Relaxed point defects in Zn2SnO4 (Imma)

Each is one defect in a periodic cell, named by the atoms that it adds and removes. Nearby atoms may have rearranged, and its site needn't be the most stable one. Unless it was free, the lattice is the bulk crystal's, which may come from another functional.

One interstitial Cl atom (ClO40Sn10Zn20, net moment 1 μB), relaxed in r2SCAN with the lattice free:
71
Lattice="0.0006 0.0516 8.7674 -9.0526 3.103 -13.1333 15.1355 -15.5345 39.3619" pbc="T T T"
O -7.481 1.514 -8.793
Zn -4.791 1.375 -6.335
Sn -8.984 3.084 -4.44
Zn -6.057 1.583 -3.117
O -3.023 -0.139 -2.356
O -4.785 1.506 -0.305
Zn -3.011 -1.568 1.211
O -2.994 0.063 2.373
Zn -0.017 -1.634 3.102
Sn -2.953 -3.115 4.375
O -4.412 -1.543 4.377
O -1.578 -1.547 4.405
Sn -2.988 0.008 4.389
O -3.042 -3.027 6.41
Zn 1.406 -1.592 6.437
Zn -1.549 -1.572 6.594
O 0.002 -0.134 6.647
O -0.034 -3.037 6.671
O -1.435 -4.698 8.699
Sn -0.015 -3.135 8.712
O -1.392 -1.553 8.719
O 1.432 -1.592 8.698
O -0.002 -6.16 10.743
O -0.031 -3.233 10.759
Zn 1.454 -4.672 10.911
O 2.949 -3.221 10.996
Sn 3.048 -6.207 13.135
O 1.597 -4.676 13.105
O 4.419 -4.624 13.106
Sn 2.963 -3.113 13.05
Zn -0.006 -4.654 14.346
O 2.948 -3.026 15.129
O 2.984 -6.286 15.197
Zn 1.533 -7.747 15.299
Zn 2.995 -4.657 16.291
O 4.698 -7.762 17.45
O 1.377 -4.641 17.488
Zn 3.071 -7.44 18.611
Zn 4.508 -4.594 19.669
O 2.992 -5.947 19.848
O 3.884 -8.476 20.265
Zn 5.92 -7.849 20.595
O 1.685 -7.763 21.881
Sn 3.166 -9.258 21.993
O 4.547 -7.566 22.194
O 3.065 -9.2 23.991
Zn 7.515 -7.766 24.009
O 6.079 -9.219 24.168
Zn 4.535 -7.65 24.18
O 6.093 -6.238 24.246
O 4.798 -10.983 26.061
O 7.537 -10.927 26.176
Sn 6.096 -9.359 26.197
O 7.463 -7.761 26.232
O 6.132 -12.431 28.213
O 6.143 -9.537 28.221
Zn 7.65 -10.898 28.331
O 9.071 -9.407 28.552
Sn 9.097 -12.454 30.57
O 7.67 -10.909 30.586
O 10.449 -10.811 30.578
Sn 9.013 -9.303 30.595
Zn 6.122 -10.857 31.878
O 9.064 -12.579 32.624
Zn 9.13 -10.878 33.72
O 10.783 -13.919 34.966
O 9.091 -12.259 37.282
Zn 12.134 -14.022 38.13
Cl 11.952 -12.875 40.675
Zn 13.797 -14.136 41.635
O 13.538 -13.931 43.726
